Relaxed surfaces of TeAl2Ba6O12 (Fmmm)

Miller indices refer to the conventional cell with roughly a = 5.7 Å, b = 16.9 Å, c = 13.2 Å. A slab's termination, or an adsorbate's site, needn't be the most stable one. Unless it was free, the lattice is the bulk crystal's, which may come from another functional.

A (001) slab (4 Al, 12 Ba, 24 O and 2 Te atoms), relaxed in r2SCAN+rVV10:
42
Lattice="5.6993 0 0 -2.8496 8.5701 0 0 0 26.2208" pbc="T T F"
O 0 0 7.891
Ba 2.85 0 7.933
O 2.85 2.833 8.024
Ba 0 2.975 7.974
Ba 2.85 5.595 7.974
O 0 5.737 8.024
Te 0 0 9.827
O 1.368 1.361 9.842
O 4.332 1.361 9.842
O -1.482 7.209 9.842
O 1.482 7.209 9.842
Al 2.85 3.034 9.867
O -1.425 4.285 9.875
O 1.425 4.285 9.875
Al 0 5.536 9.867
Ba 2.85 0 11.737
O 2.85 2.811 11.732
O 0 5.759 11.732
O 0 0 11.793
Ba 0 2.916 11.771
Ba 2.85 5.654 11.771
O 2.85 0 14.427
Ba 2.85 2.916 14.45
Ba 0 5.654 14.45
Ba 0 0 14.484
O 0 2.811 14.489
O 2.85 5.759 14.489
O -1.425 4.285 16.346
O 1.425 4.285 16.346
Te 2.85 0 16.394
O 1.482 1.361 16.379
O 4.217 1.361 16.379
Al 0 3.034 16.354
Al 2.85 5.536 16.354
O -1.368 7.209 16.379
O 1.368 7.209 16.379
O 0 2.833 18.197
Ba 2.85 2.975 18.247
Ba 0 5.595 18.247
O 2.85 5.737 18.197
Ba 0 0 18.288
O 2.85 0 18.33

A (010) slab (4 Al, 12 Ba, 24 O and 2 Te atoms), relaxed in r2SCAN+rVV10:
42
Lattice="5.6993 0 0 -2.8496 6.5076 0 0 0 32.9403" pbc="T T F"
O 4.961 0 8.223
Ba 0.337 1.983 9.086
Ba 3.187 4.525 9.086
Al 3.494 0 9.189
O 2.85 1.671 9.184
O 0 4.837 9.184
O 1.198 0 10.848
O 4.155 0 10.918
Te 5.585 0 12.19
Ba 2.733 1.878 12.202
O -0.124 1.966 12.175
O 2.726 4.542 12.175
Ba -0.117 4.629 12.202
O 1.247 0 13.565
O 4.232 0 13.556
O 2.718 1.865 15
O -0.132 4.643 15
Ba -0.138 1.907 15.111
Ba 2.712 4.601 15.111
Al 2.699 0 15.239
O 1.28 0 16.47
O 4.13 0 16.47
Al 5.549 0 17.701
Ba 2.712 1.907 17.829
Ba -0.138 4.601 17.829
O -0.132 1.865 17.94
O 2.718 4.643 17.94
O 1.382 0 19.384
O 4.097 0 19.375
Ba -0.117 1.878 20.738
Ba 2.733 4.629 20.738
Te 2.735 0 20.75
O 2.726 1.966 20.765
O -0.124 4.542 20.765
O 1.305 0 22.022
O 4.048 0 22.092
Al 0.645 0 23.751
O 0 1.671 23.756
O 2.85 4.837 23.756
Ba 3.187 1.983 23.855
Ba 0.337 4.525 23.855
O 2.112 0 24.717

A (001) slab (6 Al, 18 Ba, 36 O and 3 Te atoms), relaxed in r2SCAN+rVV10 with the first 21 atoms held:
63
Lattice="5.6993 0 0 -2.8496 8.5701 0 0 0 32.7284" pbc="T T F"
O 2.85 0 14.408
Ba 0 0 14.482
O 0 2.823 14.501
Ba 2.85 2.923 14.455
Ba 0 5.647 14.455
O 2.85 5.747 14.501
Te 2.85 0 16.364
O 1.487 1.359 16.364
O 4.212 1.359 16.364
Al 0 3.06 16.364
O -1.425 4.285 16.364
O 1.425 4.285 16.364
Al 2.85 5.511 16.364
O -1.362 7.212 16.364
O 1.362 7.212 16.364
Ba 0 0 18.247
O 0 2.823 18.228
O 2.85 5.747 18.228
O 2.85 0 18.321
Ba 2.85 2.923 18.273
Ba 0 5.647 18.273
O 0 0 7.89
Ba 2.85 0 7.932
O 2.85 2.834 8.024
Ba 0 2.975 7.974
Ba 2.85 5.595 7.974
O 0 5.737 8.024
Te 0 0 9.826
O 1.367 1.362 9.841
O 4.333 1.362 9.841
O -1.483 7.208 9.841
O 1.483 7.208 9.841
Al 2.85 3.034 9.867
O -1.425 4.285 9.875
O 1.425 4.285 9.875
Al 0 5.537 9.867
Ba 2.85 0 11.732
O 2.85 2.811 11.731
O 0 5.759 11.731
O 0 0 11.794
Ba 0 2.919 11.773
Ba 2.85 5.651 11.773
O 0 0 20.935
Ba 2.85 0 20.997
O 2.85 2.811 20.997
Ba 0 2.919 20.955
Ba 2.85 5.651 20.955
O 0 5.759 20.997
Te 0 0 22.902
O 1.367 1.362 22.887
O 4.333 1.362 22.887
Al 2.85 3.034 22.861
O -1.425 4.285 22.853
O 1.425 4.285 22.853
Al 0 5.537 22.861
O -1.483 7.208 22.887
O 1.483 7.208 22.887
O 2.85 2.834 24.704
O 0 5.737 24.704
O 0 0 24.839
Ba 2.85 0 24.797
Ba 0 2.975 24.754
Ba 2.85 5.595 24.754
